Relaxed point defects in Ge2Y7Li3S8 (P1)

Each is one defect in a periodic cell, named by the atoms that it adds and removes. Nearby atoms may have rearranged, and its site needn't be the most stable one. Unless it was free, the lattice is the bulk crystal's, which may come from another functional.

One S vacancy (Ge6Li9S23Y21, charge +2), relaxed in r2SCAN:
59
Lattice="2.2642 -3.8682 -9.5312 -8.0494 -6.8079 -0.0182 -2.2348 9.6269 -9.5047" pbc="T T T"
Ge -0.033 5.699 -18.973
S -4.625 0.756 -18.092
Y -6.872 -0.101 -16.671
Y -3.509 1.599 -15.719
S -2.209 -0.8 -15.191
S -1.059 5.962 -15.143
Y 0.109 3.546 -14.596
Ge -6.905 -5.828 -14.33
Ge -5.653 0.878 -14.262
Li -4.505 -1.507 -13.864
Li -3.342 5.24 -13.864
S -2.261 2.688 -13.391
Y -7.954 0.125 -12.845
Y -1.103 0.13 -12.842
S -0.124 -2.383 -12.387
S -5.826 4.352 -12.36
S -6.955 -2.387 -12.333
Y -4.564 1.939 -11.858
Y -5.782 -4.894 -11.844
S -4.592 -7.368 -11.427
S -3.378 -0.564 -11.409
S -2.146 6.179 -11.385
Y -2.393 -3.106 -10.91
Y -8.095 3.647 -10.872
Y -1.173 3.687 -10.839
S -1.214 -5.646 -10.495
S -6.848 1.128 -10.51
S -0.046 1.136 -10.489
Li -4.605 5.292 -10.343
Li 1.168 -1.454 -10.012
Li -5.608 -1.443 -10.016
Ge -4.657 -3.874 -9.523
Ge -3.473 2.991 -9.457
Y -3.509 -6.362 -9.062
Y -8.985 0.387 -9.134
Y -2.344 0.421 -9.078
S -8.071 -2.148 -8.556
S -1.203 -2.094 -8.588
Li -6.794 -4.863 -8.26
Li -0.207 -4.411 -8.337
Li -5.612 1.99 -8.176
S -5.766 -7.192 -7.562
S -4.579 -0.401 -7.564
Y -3.453 -2.947 -7.151
Y -2.146 3.623 -7.075
S -2.284 -5.516 -6.722
S -8.034 1.231 -6.68
S -1.154 1.216 -6.674
Y -6.891 -1.233 -6.247
Y -0.028 -1.23 -6.214
S -5.696 -3.691 -5.652
Y -4.622 -6.223 -5.264
Y -3.448 0.489 -5.21
Ge -2.254 -2.009 -4.739
Li -7.995 -4.414 -4.357
S -6.902 -7 -3.847
S -5.744 -0.239 -3.826
Y -4.555 -2.765 -3.326
Y -1.186 -0.988 -2.328

One Ge vacancy (Ge5Li9S24Y21, charge +4), loosely relaxed in r2SCAN:
59
Lattice="2.2642 -3.8682 -9.5312 -8.0494 -6.8079 -0.0182 -2.2348 9.6269 -9.5047" pbc="T T T"
S -4.705 0.693 -18.1
S -1.113 2.59 -17.154
Y -6.772 -0.051 -16.494
Y -3.4 1.655 -15.767
S -2.232 -0.784 -15.164
S -1.041 5.981 -15.234
Y 0.031 3.428 -14.761
Ge -5.659 0.899 -14.243
Li -3.396 5.213 -13.908
Li -4.505 -1.487 -13.725
S -2.291 2.656 -13.368
Y -7.976 0.09 -12.833
Y -1.076 0.119 -12.841
S -7.003 -2.404 -12.393
S -5.745 4.379 -12.437
S -0.044 -2.403 -12.339
Y -5.786 -4.861 -11.883
Y -4.541 1.875 -11.842
S -3.377 -0.603 -11.411
S -2.183 6.255 -11.333
Y -7.793 3.726 -11.014
Y -2.355 -3.121 -10.913
Y -1.207 3.619 -10.917
S -0.03 1.147 -10.485
S -7.027 1.194 -10.469
Li -5.577 -1.52 -10.074
Li 0.955 -1.056 -10.036
Li -4.334 5.442 -10.031
Ge -4.629 -3.905 -9.539
Ge -3.484 2.93 -9.513
Y -3.49 -6.369 -9.089
Y -2.341 0.417 -9.061
Y -9.081 0.103 -8.993
S -8.012 -2.213 -8.597
S -1.115 -2.144 -8.594
Li -6.827 -4.794 -8.243
Li -5.647 1.975 -8.204
Li -0.358 -4.754 -7.975
S -5.749 -7.282 -7.609
S -4.573 -0.412 -7.566
Y -3.466 -2.944 -7.204
Y -2.25 3.781 -7.122
S -8.079 1.254 -6.79
S -2.343 -5.5 -6.695
S -1.156 1.265 -6.693
Y -0.014 -1.195 -6.28
Y -6.875 -1.248 -6.213
S -5.679 -3.688 -5.67
Y -4.623 -6.212 -5.297
Y -3.446 0.557 -5.265
Ge -9.113 -2.018 -4.762
Ge -2.265 -1.999 -4.772
Li -8.057 -4.462 -4.359
S -6.917 -6.973 -3.757
S -5.721 -0.227 -3.838
Y -4.581 -2.736 -3.342
Y -1.24 -1.035 -2.518
S -6.842 -3.584 -1.852
S -3.384 -1.755 -0.959

One Ge vacancy (Ge5Li9S24Y21, charge +2), relaxed in r2SCAN:
59
Lattice="2.2642 -3.8682 -9.5312 -8.0494 -6.8079 -0.0182 -2.2348 9.6269 -9.5047" pbc="T T T"
S -4.655 0.725 -18.117
S -1.133 2.588 -17.133
Y -6.838 -0.082 -16.638
Y -3.431 1.645 -15.764
S -2.22 -0.789 -15.172
S -1.045 5.974 -15.232
Y 0.027 3.422 -14.762
Ge -5.672 0.88 -14.299
Li -4.522 -1.501 -13.864
Li -3.354 5.241 -13.883
S -2.273 2.661 -13.36
Y -7.953 0.072 -12.858
Y -1.069 0.119 -12.846
S -6.986 -2.417 -12.407
S -5.832 4.328 -12.373
S -0.061 -2.38 -12.33
Y -5.773 -4.862 -11.878
Y -4.575 1.873 -11.862
S -3.359 -0.596 -11.416
S -2.18 6.221 -11.382
Y -2.362 -3.109 -10.893
Y -7.994 3.632 -10.913
Y -1.19 3.662 -10.889
S -1.149 -5.626 -10.468
S -6.917 1.114 -10.508
S -0.017 1.131 -10.486
Li -5.645 -1.468 -10.052
Li 1.033 -1.161 -10.042
Li -4.457 5.344 -10.034
Ge -4.636 -3.88 -9.529
Ge -3.463 2.908 -9.521
Y -3.515 -6.359 -9.074
Y -9.154 0.324 -9.064
Y -2.331 0.419 -9.059
S -8.051 -2.1 -8.607
S -1.13 -2.124 -8.583
Li -6.809 -4.844 -8.259
Li -5.611 1.944 -8.214
Li -0.263 -4.785 -8.007
S -5.771 -7.245 -7.61
S -4.558 -0.408 -7.55
Y -3.44 -2.945 -7.16
Y -2.244 3.824 -7.154
S -8.049 1.257 -6.752
S -2.335 -5.496 -6.703
S -1.15 1.288 -6.691
Y -6.884 -1.235 -6.239
Y -0.031 -1.189 -6.233
S -5.666 -3.685 -5.657
Y -4.621 -6.239 -5.263
Y -3.413 0.537 -5.232
Ge -9.106 -2.017 -4.766
Ge -2.239 -1.982 -4.726
Li -8 -4.417 -4.382
S -6.914 -7.009 -3.807
S -5.707 -0.245 -3.831
Y -4.544 -2.775 -3.311
Y -1.191 -0.983 -2.365
S -6.845 -3.546 -1.864

One Ge vacancy (Ge5Li9S24Y21, charge +3, atomic moments summing to 0.4 μB), loosely relaxed in r2SCAN:
59
Lattice="2.2642 -3.8682 -9.5312 -8.0494 -6.8079 -0.0182 -2.2348 9.6269 -9.5047" pbc="T T T"
S -4.675 0.706 -18.109
S -1.114 2.586 -17.151
Y -6.799 -0.077 -16.578
Y -3.408 1.649 -15.765
S -2.224 -0.786 -15.166
S -1.042 5.976 -15.242
Y 0.03 3.419 -14.765
Ge -5.67 0.883 -14.287
Li -3.414 5.205 -13.901
Li -4.506 -1.477 -13.729
S -2.278 2.66 -13.367
Y -7.962 0.073 -12.85
Y -1.07 0.124 -12.848
S -6.992 -2.414 -12.404
S -5.81 4.349 -12.399
S -0.05 -2.397 -12.337
Y -5.773 -4.867 -11.881
Y -4.559 1.879 -11.858
S -3.368 -0.6 -11.415
S -2.18 6.229 -11.358
Y -2.365 -3.123 -10.907
Y -1.199 3.637 -10.904
Y -7.917 3.655 -10.948
S -6.95 1.139 -10.499
S -0.022 1.141 -10.488
Li -5.597 -1.487 -10.073
Li 0.98 -1.093 -10.011
Li -4.338 5.422 -10.021
Ge -4.631 -3.893 -9.532
Ge -3.469 2.92 -9.52
Y -3.501 -6.357 -9.082
Y -2.334 0.42 -9.056
Y -9.114 0.238 -9.04
S -8.038 -2.141 -8.608
S -1.123 -2.141 -8.597
Li -6.833 -4.776 -8.247
Li -5.634 1.973 -8.214
Li -0.318 -4.752 -7.984
S -5.757 -7.268 -7.611
S -4.567 -0.409 -7.562
Y -3.458 -2.943 -7.178
Y -2.246 3.803 -7.136
S -8.062 1.248 -6.774
S -2.339 -5.501 -6.694
S -1.153 1.276 -6.689
Y -0.031 -1.194 -6.263
Y -6.879 -1.245 -6.224
S -5.676 -3.69 -5.668
Y -4.621 -6.225 -5.283
Y -3.432 0.546 -5.254
Ge -9.106 -2.018 -4.761
Ge -2.249 -1.992 -4.739
Li -8.057 -4.453 -4.356
S -6.918 -6.993 -3.791
S -5.712 -0.236 -3.839
Y -4.566 -2.757 -3.333
Y -1.21 -1.014 -2.442
S -6.837 -3.576 -1.854
S -3.394 -1.757 -0.95

One Y vacancy (Ge6Li9S24Y20, charge -3), loosely relaxed in r2SCAN:
59
Lattice="2.2642 -3.8682 -9.5312 -8.0494 -6.8079 -0.0182 -2.2348 9.6269 -9.5047" pbc="T T T"
S -4.658 0.773 -18.112
S -1.127 2.513 -17.11
Y -6.871 -0.095 -16.66
S -5.798 -2.611 -16.208
Y -3.448 1.631 -15.758
S -2.2 -0.791 -15.186
S -1.079 5.982 -15.141
Y -0.024 3.418 -14.71
Ge -5.691 0.899 -14.262
Li -4.821 -1.572 -13.757
Li -3.228 5.331 -13.579
S -2.316 2.616 -13.468
S -3.45 -4.094 -13.339
Y -7.959 0.037 -12.802
Y -1.102 0.196 -12.824
S -6.856 -2.372 -12.489
S -0.142 -2.374 -12.406
S -5.787 4.372 -12.374
Y -5.874 -4.844 -11.845
Y -4.52 1.931 -11.842
S -3.378 -0.594 -11.417
S -2.224 6.262 -11.407
Y -2.409 -3.077 -10.888
Y -8.065 3.633 -10.865
S -1.224 -5.603 -10.491
S 0.076 0.861 -10.453
S -6.89 1.11 -10.5
Li -5.926 -1.571 -10.116
Li 1.185 -1.377 -10.129
Li -4.285 5.303 -10.105
Ge -4.685 -3.861 -9.521
Ge 2.213 -3.797 -9.51
Ge -3.405 2.9 -9.546
Y -3.546 -6.334 -9.08
Y -9.186 0.332 -9.105
Y -2.294 0.482 -9.105
S -1.235 -2.131 -8.557
Li -6.993 -4.813 -8.453
S -7.993 -2.055 -8.491
Li 0.037 -4.757 -8.255
Li -5.537 1.901 -8.257
S -5.766 -7.16 -7.545
S -4.556 -0.395 -7.533
Y -2.222 3.839 -7.24
Y -3.468 -2.94 -7.143
S -2.377 -5.506 -6.737
S -1.125 1.282 -6.683
Y -6.904 -1.213 -6.226
Y -0.043 -1.201 -6.247
S -5.672 -3.668 -5.608
Y -4.61 -6.241 -5.246
Y -3.428 0.554 -5.242
Ge -9.126 -2.021 -4.752
Ge -2.248 -1.97 -4.752
Li -7.994 -4.403 -4.403
S -6.904 -6.978 -3.853
Y -4.52 -2.759 -3.315
Y -1.163 -0.956 -2.331
S -6.794 -3.483 -1.918

One Y vacancy (Ge6Li9S24Y20, charge -1, atomic moments summing to 1.1 μB), relaxed in r2SCAN:
59
Lattice="2.2642 -3.8682 -9.5312 -8.0494 -6.8079 -0.0182 -2.2348 9.6269 -9.5047" pbc="T T T"
S -4.627 0.741 -18.109
S -1.112 2.503 -17.08
Y -6.873 -0.096 -16.68
Y -3.434 1.648 -15.776
S -1.063 5.981 -15.139
Y -0.009 3.439 -14.695
Ge -5.687 0.882 -14.262
Li -4.811 -1.6 -13.736
Li -3.253 5.311 -13.623
S -2.325 2.607 -13.447
Y -7.982 0.027 -12.794
Y -1.097 0.175 -12.831
S -6.848 -2.372 -12.488
S -0.144 -2.377 -12.404
S -5.791 4.357 -12.383
Y -4.558 1.911 -11.936
Y -5.851 -4.843 -11.835
S -3.361 -0.556 -11.405
S -2.218 6.249 -11.398
Y -2.396 -3.098 -10.901
Y -8.06 3.624 -10.884
S -1.212 -5.621 -10.49
S 0.039 0.912 -10.464
S -6.85 1.105 -10.489
Li -5.97 -1.606 -10.128
Li 1.193 -1.356 -10.099
Li -4.347 5.433 -10.114
Ge -3.442 2.978 -9.556
Ge -4.672 -3.861 -9.524
Ge 2.218 -3.802 -9.506
Y -3.537 -6.349 -9.082
Y -9.195 0.321 -9.104
Y -2.241 0.385 -9.091
S -1.213 -2.139 -8.559
S -8.005 -2.09 -8.494
Li -6.974 -4.746 -8.427
Li 0.048 -4.767 -8.221
Li -5.879 1.869 -8.134
S -5.757 -7.178 -7.554
S -4.549 -0.371 -7.558
Y -2.163 3.867 -7.16
Y -3.453 -2.945 -7.145
S -2.371 -5.5 -6.746
S -8.025 1.266 -6.698
S -1.137 1.294 -6.719
Y -6.875 -1.21 -6.242
Y -0.026 -1.204 -6.237
S -4.429 3.091 -5.711
S -5.667 -3.668 -5.618
Y -4.617 -6.23 -5.264
Y -3.417 0.551 -5.242
Ge -2.241 -1.972 -4.756
Ge -9.112 -2.012 -4.747
Li -7.965 -4.396 -4.375
S -6.9 -6.983 -3.857
S -5.713 -0.23 -3.816
Y -4.518 -2.758 -3.316
Y -1.158 -0.96 -2.331
S -6.799 -3.485 -1.921

One Y vacancy (Ge6Li9S24Y20, charge -2, atomic moments summing to 0.5 μB), loosely relaxed in r2SCAN:
59
Lattice="2.2642 -3.8682 -9.5312 -8.0494 -6.8079 -0.0182 -2.2348 9.6269 -9.5047" pbc="T T T"
S -4.631 0.742 -18.11
S -1.111 2.517 -17.081
Y -6.881 -0.094 -16.677
Y -3.444 1.635 -15.767
S -1.067 5.974 -15.147
Y -0.005 3.424 -14.692
Ge -5.693 0.887 -14.274
Li -4.801 -1.578 -13.742
Li -3.242 5.323 -13.612
S -2.318 2.612 -13.449
Y -7.967 0.035 -12.813
Y -1.083 0.183 -12.835
S -6.841 -2.365 -12.488
S -0.139 -2.372 -12.405
S -5.788 4.365 -12.39
Y -4.537 1.913 -11.915
Y -5.859 -4.835 -11.831
S -3.346 -0.581 -11.42
S -2.22 6.244 -11.403
Y -2.398 -3.095 -10.897
Y -8.061 3.627 -10.882
S -1.212 -5.619 -10.493
S 0.041 0.917 -10.453
S -6.871 1.104 -10.499
Li -5.971 -1.607 -10.121
Li 1.196 -1.347 -10.097
Li -4.33 5.378 -10.1
Ge -4.665 -3.859 -9.518
Ge 2.217 -3.802 -9.521
Ge -3.476 2.928 -9.514
Y -3.537 -6.34 -9.081
Y -9.192 0.324 -9.111
Y -2.272 0.442 -9.092
S -1.229 -2.13 -8.562
S -7.998 -2.083 -8.495
Li -6.974 -4.743 -8.424
Li 0.051 -4.759 -8.228
Li -5.85 1.861 -8.173
S -5.76 -7.167 -7.565
S -4.55 -0.375 -7.549
Y -2.172 3.859 -7.183
Y -3.459 -2.944 -7.14
S -2.369 -5.504 -6.741
S -8.029 1.264 -6.703
S -1.123 1.279 -6.688
Y -6.886 -1.212 -6.231
Y -0.032 -1.204 -6.249
S -4.44 3.085 -5.692
S -5.671 -3.669 -5.616
Y -4.611 -6.246 -5.262
Y -3.416 0.549 -5.242
Ge -2.24 -1.972 -4.759
Ge -9.104 -2.01 -4.739
Li -7.971 -4.393 -4.382
S -6.9 -6.988 -3.857
S -5.711 -0.227 -3.818
Y -4.517 -2.758 -3.319
Y -1.164 -0.965 -2.339
S -6.795 -3.484 -1.916

One interstitial S atom (Ge6Li9S25Y21, charge -2), loosely relaxed in r2SCAN:
61
Lattice="2.2642 -3.8682 -9.5312 -8.0494 -6.8079 -0.0182 -2.2348 9.6269 -9.5047" pbc="T T T"
S -4.617 0.779 -18.116
S -1.108 2.578 -17.132
Y -6.846 -0.082 -16.665
Y -3.415 1.674 -15.814
S -1.043 5.984 -15.148
Y -0.005 3.385 -14.766
Ge -5.637 0.87 -14.274
Li -5.227 -1.68 -14.027
Li -3.313 5.314 -13.876
S -2.286 2.657 -13.367
S -3.076 -1.842 -13.304
Y -1.292 0.044 -12.875
Y -7.916 0.087 -12.85
S -6.965 -2.428 -12.445
S -5.773 4.27 -12.363
Y -5.78 -4.961 -11.875
Y -4.558 1.879 -11.781
S -2.153 6.183 -11.412
Y -2.448 -3.035 -11.028
S -3.454 -0.372 -10.909
Y -8.04 3.603 -10.862
Y -1.137 3.669 -10.893
S -6.883 1.091 -10.478
S -0.026 1.114 -10.514
Li 1.214 -1.47 -10.145
Li -4.346 5.424 -9.981
Li -5.594 -1.366 -9.903
Ge -4.646 -3.856 -9.551
Ge 2.238 -3.83 -9.508
Ge -3.385 2.996 -9.543
Y -3.49 -6.323 -9.089
Y -9.165 0.391 -9.063
Y -2.197 0.521 -8.904
S -7.942 -2.104 -8.645
S -1.171 -2.068 -8.565
Li 0.069 -4.767 -8.289
Li -6.7 -4.818 -8.181
Li -5.46 2.064 -8.138
S -5.745 -7.175 -7.571
S -4.592 -0.37 -7.485
Y -3.421 -2.917 -7.176
Y -2.108 3.879 -7.203
S -2.328 -5.472 -6.717
S -8.042 1.214 -6.678
S -1.127 1.329 -6.531
Y -6.89 -1.312 -6.179
Y -0.041 -1.195 -6.223
S -4.332 3.278 -6.113
S -5.648 -3.775 -5.712
Y -4.579 -6.266 -5.251
Y -3.588 0.616 -5.148
Ge -2.247 -1.967 -4.741
Ge -1.116 4.772 -4.725
Li -8.122 -4.471 -4.302
S -6.873 -7.016 -3.841
S -5.762 -0.754 -3.807
Y -4.465 -2.905 -3.318
S -2.226 1.518 -2.809
Y -1.16 -0.953 -2.336
S -6.814 -3.556 -1.849
S -3.452 -1.761 -0.973

One interstitial Ge atom (Ge7Li9S24Y21, charge +2), loosely relaxed in r2SCAN:
61
Lattice="2.2642 -3.8682 -9.5312 -8.0494 -6.8079 -0.0182 -2.2348 9.6269 -9.5047" pbc="T T T"
S -4.655 0.665 -17.999
S -1.143 2.44 -17.038
Y -6.862 -0.178 -16.534
Y -3.51 1.577 -15.664
S -2.292 -0.878 -15.148
S -1.072 5.866 -15.11
Y 0.001 3.288 -14.652
Ge -5.714 0.786 -14.163
Li -3.573 5.098 -13.784
Li -4.725 -1.651 -13.642
S -3.514 -4.191 -13.287
S -2.314 2.57 -13.275
Y -8.004 0.002 -12.752
Y -1.227 0.037 -12.804
S -7.028 -2.507 -12.332
S -0.278 -2.515 -12.335
S -5.837 4.282 -12.272
Y -5.801 -4.911 -11.771
Y -4.65 1.812 -11.769
S -3.462 -0.695 -11.344
S -2.223 6.091 -11.305
S -4.496 -7.402 -11.246
Y -2.459 -3.192 -10.808
Y -8.05 3.551 -10.784
Y -1.23 3.565 -10.81
S -1.219 -5.701 -10.406
S -6.954 1.03 -10.415
S -0.055 0.981 -10.449
Li -4.455 5.256 -9.969
Li -5.695 -1.506 -9.843
Ge 2.172 -3.864 -9.453
Ge -4.695 -3.963 -9.42
Li 1.016 -1.383 -9.398
Ge -3.5 2.821 -9.446
Y -9.189 0.251 -8.987
Y -2.407 0.337 -9.033
Y -3.513 -6.406 -8.915
S -8.085 -2.245 -8.509
S -1.229 -2.152 -8.505
Li -6.89 -4.943 -8.308
Ge 0.232 -4.692 -8.17
Li -5.637 1.962 -8.049
S -5.819 -7.266 -7.452
S -4.633 -0.512 -7.513
Y -3.464 -3.039 -7.073
Y -2.298 3.704 -7.083
S -1.228 1.15 -6.686
S -8.087 1.119 -6.6
S -2.46 -5.596 -6.506
Y -6.929 -1.331 -6.166
Y -0.088 -1.301 -6.124
S -5.667 -3.755 -5.587
Li -7.847 -4.57 -5.185
Y -3.52 0.426 -5.202
Y -4.679 -6.343 -5.128
Ge -2.298 -2.068 -4.674
Ge -1.075 4.579 -4.618
S -6.995 -7.03 -3.743
Y -4.57 -2.846 -3.25
Li -0.655 2.637 -2.701
Y -1.253 -1.081 -2.3

One interstitial Ge atom (Ge7Li9S24Y21, charge +4), loosely relaxed in r2SCAN:
61
Lattice="2.2642 -3.8682 -9.5312 -8.0494 -6.8079 -0.0182 -2.2348 9.6269 -9.5047" pbc="T T T"
Ge -0.149 5.708 -18.851
S -4.636 0.73 -18.144
Ge -1.069 4.435 -17.105
Y -6.69 -0.056 -16.575
Y -3.267 1.72 -15.866
S -2.156 -0.792 -15.125
S -0.913 6.01 -15.118
Y 0.22 3.495 -14.598
Ge -5.535 0.938 -14.27
Ge -6.799 -5.849 -14.239
Li -4.48 -1.514 -13.922
Li -3.321 5.196 -13.805
S -2.209 2.717 -13.377
S -3.45 -4.084 -13.341
Y -7.823 0.14 -12.801
Y -1.061 0.155 -12.806
S -5.851 4.378 -12.364
S -6.854 -2.36 -12.315
S -0.07 -2.387 -12.337
Y -4.56 1.996 -11.879
Y -5.747 -4.882 -11.81
S -2.055 6.177 -11.461
S -4.606 -7.408 -11.396
S -3.361 -0.424 -11.326
Y -2.411 -3.026 -10.963
Y -8.044 3.629 -10.893
Y -1.039 3.717 -10.897
S -1.256 -5.601 -10.557
S -6.875 1.159 -10.447
S -0.029 1.176 -10.438
Li -4.713 5.486 -10.443
Li -5.608 -1.418 -9.945
Li 1.137 -1.225 -9.844
Ge -4.603 -3.859 -9.513
Ge -3.495 3.137 -9.414
Y -3.536 -6.377 -9.068
Y -9.034 0.173 -9.034
Y -2.307 0.479 -8.991
S -7.915 -2.226 -8.553
S -1.213 -2.017 -8.603
Li -1.003 -4.393 -8.499
S -3.48 5.325 -8.379
Li -6.776 -4.784 -8.195
Li -5.661 2.021 -8.032
S -5.744 -7.22 -7.557
S -4.524 -0.362 -7.538
Y -3.48 -2.918 -7.146
Y -2.015 3.653 -6.947
S -2.351 -5.485 -6.726
S -7.888 1.238 -6.691
S -1.1 1.19 -6.637
Y -6.814 -1.222 -6.203
Y -0.001 -1.248 -6.238
S -5.676 -3.687 -5.663
Y -4.613 -6.222 -5.273
Y -3.409 0.534 -5.185
Ge -2.226 -2.043 -4.739
Li -8.023 -4.447 -4.154
S -6.89 -7.015 -3.786
Y -4.593 -2.751 -3.347
Y -1.213 -1.037 -2.391

One interstitial Ge atom (Ge7Li9S24Y21, charge -2), loosely relaxed in r2SCAN:
61
Lattice="2.2642 -3.8682 -9.5312 -8.0494 -6.8079 -0.0182 -2.2348 9.6269 -9.5047" pbc="T T T"
S -4.604 0.717 -18.107
Y -6.793 -0.086 -16.654
Y -3.349 1.721 -15.701
S -0.961 5.993 -15.146
Y 0.201 3.444 -14.803
Ge -5.596 0.745 -14.28
Li -4.423 -1.537 -13.763
S -3.767 3.638 -13.742
Li -2.843 5.725 -13.655
Ge -1.929 2.462 -13.327
Y -1.047 -0.033 -12.824
Y -7.825 0.085 -12.828
S -6.863 -2.415 -12.365
S -6.061 4.383 -12.124
Y -5.771 -4.919 -11.881
Y -4.509 1.904 -11.859
S -3.337 -0.672 -11.371
S -2.083 6.152 -11.382
Y -2.363 -3.156 -10.878
Y -8.152 3.554 -10.818
Y -1.075 3.628 -10.826
S -6.854 1.055 -10.466
S 0.044 1.019 -10.428
Li -5.649 -1.516 -10.195
Li 1.175 -1.447 -9.991
Li -4.607 5.214 -9.958
Ge -4.667 -3.893 -9.564
Ge -3.398 2.861 -9.489
Ge 2.152 -3.906 -9.441
Y -3.583 -6.431 -9.151
Y -2.287 0.378 -9.05
Y -9.141 0.34 -9.044
S -1.157 -2.137 -8.573
S -7.988 -2.187 -8.537
Li -6.795 -4.906 -8.268
Li -0.03 -4.91 -8.283
Li -5.538 1.937 -8.111
S -3.326 6.318 -7.582
S -5.696 -7.19 -7.491
S -4.524 -0.46 -7.547
Y -3.406 -3.002 -7.185
S -2.349 -5.497 -7.066
Y -2.227 3.789 -7.131
S -7.88 1.201 -6.753
S -1.106 1.236 -6.669
Y -6.846 -1.293 -6.234
Y 0.018 -1.222 -6.207
S -5.621 -3.764 -5.664
S -4.459 2.97 -5.675
Y -4.32 -6.25 -5.163
Y -3.389 0.482 -5.236
Ge -9.054 -2.075 -4.752
Ge -2.23 -2.033 -4.753
Li -7.863 -4.434 -4.333
S -6.845 -7.05 -3.839
S -5.685 -0.264 -3.823
Y -4.555 -2.815 -3.32
S -2.344 1.369 -2.84
Y -1.148 -1.036 -2.316
S -6.909 -3.56 -1.948
S -3.475 -1.831 -1.002

One interstitial Ge atom (Ge7Li9S24Y21, charge +3, atomic moments summing to 0.6 μB), loosely relaxed in r2SCAN:
61
Lattice="2.2642 -3.8682 -9.5312 -8.0494 -6.8079 -0.0182 -2.2348 9.6269 -9.5047" pbc="T T T"
Ge -0.126 5.716 -18.874
S -4.637 0.752 -18.13
Ge -1.1 4.419 -17.107
Y -6.711 -0.065 -16.581
Y -3.278 1.735 -15.87
S -2.154 -0.787 -15.131
S -0.912 5.998 -15.106
Y 0.225 3.491 -14.628
Ge -5.531 0.951 -14.274
Li -4.469 -1.495 -13.921
Li -3.311 5.214 -13.81
S -2.198 2.726 -13.371
Y -7.808 0.139 -12.805
Y -1.06 0.158 -12.817
S -0.081 -2.377 -12.354
S -5.853 4.372 -12.354
S -6.85 -2.365 -12.324
Y -4.559 1.991 -11.888
Y -5.733 -4.884 -11.813
S -2.054 6.181 -11.455
S -4.601 -7.413 -11.4
S -3.35 -0.43 -11.328
Y -2.412 -3.034 -10.953
Y -8.061 3.601 -10.855
Y -1.037 3.729 -10.889
S -1.253 -5.606 -10.548
S -6.852 1.142 -10.45
S -0.026 1.175 -10.444
Li -4.714 5.48 -10.435
Li -5.6 -1.408 -9.957
Li 1.127 -1.267 -9.862
Ge -4.606 -3.85 -9.518
Ge -3.492 3.12 -9.413
Y -3.555 -6.367 -9.072
Y -9.056 0.218 -9.007
Y -2.313 0.489 -8.99
S -1.222 -2.017 -8.598
Li -1.003 -4.401 -8.481
S -7.915 -2.212 -8.549
S -3.468 5.319 -8.379
Li -6.768 -4.775 -8.201
Li -5.658 2.014 -8.049
S -5.758 -7.216 -7.563
S -4.534 -0.352 -7.552
Y -3.489 -2.917 -7.14
Y -2.01 3.647 -6.957
S -2.386 -5.476 -6.724
S -7.858 1.253 -6.667
S -1.092 1.181 -6.637
Y -0.004 -1.268 -6.227
Y -6.811 -1.221 -6.203
S -5.689 -3.692 -5.657
Y -4.619 -6.233 -5.263
Y -3.402 0.519 -5.193
Ge -9.062 -1.981 -4.711
Ge -2.236 -2.03 -4.737
Li -8.032 -4.45 -4.156
S -6.893 -7.017 -3.78
S -5.704 -0.219 -3.812
Y -4.582 -2.759 -3.347
Y -1.195 -1.038 -2.378

One interstitial Ge atom (Ge7Li9S24Y21, charge -1, atomic moments summing to 0.7 μB), loosely relaxed in r2SCAN:
61
Lattice="2.2642 -3.8682 -9.5312 -8.0494 -6.8079 -0.0182 -2.2348 9.6269 -9.5047" pbc="T T T"
S -4.604 0.713 -18.099
S -1.069 2.461 -17.048
Y -6.807 -0.094 -16.657
Y -3.365 1.686 -15.715
S -0.967 5.997 -15.128
Y 0.178 3.462 -14.759
Ge -5.608 0.755 -14.271
S -3.679 3.626 -13.874
Li -4.448 -1.55 -13.774
Li -2.842 5.737 -13.634
Ge -1.955 2.471 -13.153
Y -1.038 -0.066 -12.824
Y -7.839 0.086 -12.814
S -6.835 -2.407 -12.355
S -6.015 4.349 -12.155
Y -5.758 -4.932 -11.878
Y -4.546 1.897 -11.871
S -3.343 -0.672 -11.384
S -2.076 6.155 -11.354
Y -2.361 -3.17 -10.883
Y -8.14 3.555 -10.828
Y -0.983 3.682 -10.769
S -6.853 1.062 -10.451
S 0.049 1.022 -10.45
Li -5.596 -1.484 -10.188
Li 1.156 -1.475 -10.038
Li -4.655 5.215 -10.019
Ge -4.673 -3.889 -9.571
Ge -3.384 2.89 -9.528
Ge 2.156 -3.9 -9.448
Y -3.593 -6.443 -9.159
Y -2.269 0.363 -9.068
Y -9.15 0.355 -9.019
S -1.158 -2.141 -8.579
S -7.983 -2.162 -8.489
Li -0.039 -4.913 -8.282
Li -6.777 -4.918 -8.234
Li -5.583 1.912 -8.174
S -4.53 -0.444 -7.568
S -5.706 -7.195 -7.496
Y -3.416 -2.999 -7.189
S -2.39 -5.495 -7.076
Y -2.221 3.789 -7.122
S -7.903 1.213 -6.706
S -1.115 1.237 -6.693
Y -6.836 -1.271 -6.208
Y 0.016 -1.224 -6.21
S -5.63 -3.752 -5.664
S -4.452 2.974 -5.69
Y -4.361 -6.249 -5.193
Y -3.384 0.474 -5.248
Ge -9.073 -2.065 -4.757
Ge -2.225 -2.035 -4.756
Li -7.858 -4.428 -4.335
S -6.848 -7.047 -3.838
S -5.677 -0.275 -3.821
Y -4.536 -2.825 -3.325
S -2.342 1.358 -2.843
Y -1.149 -1.041 -2.318
S -6.89 -3.567 -1.968
S -3.472 -1.844 -0.997
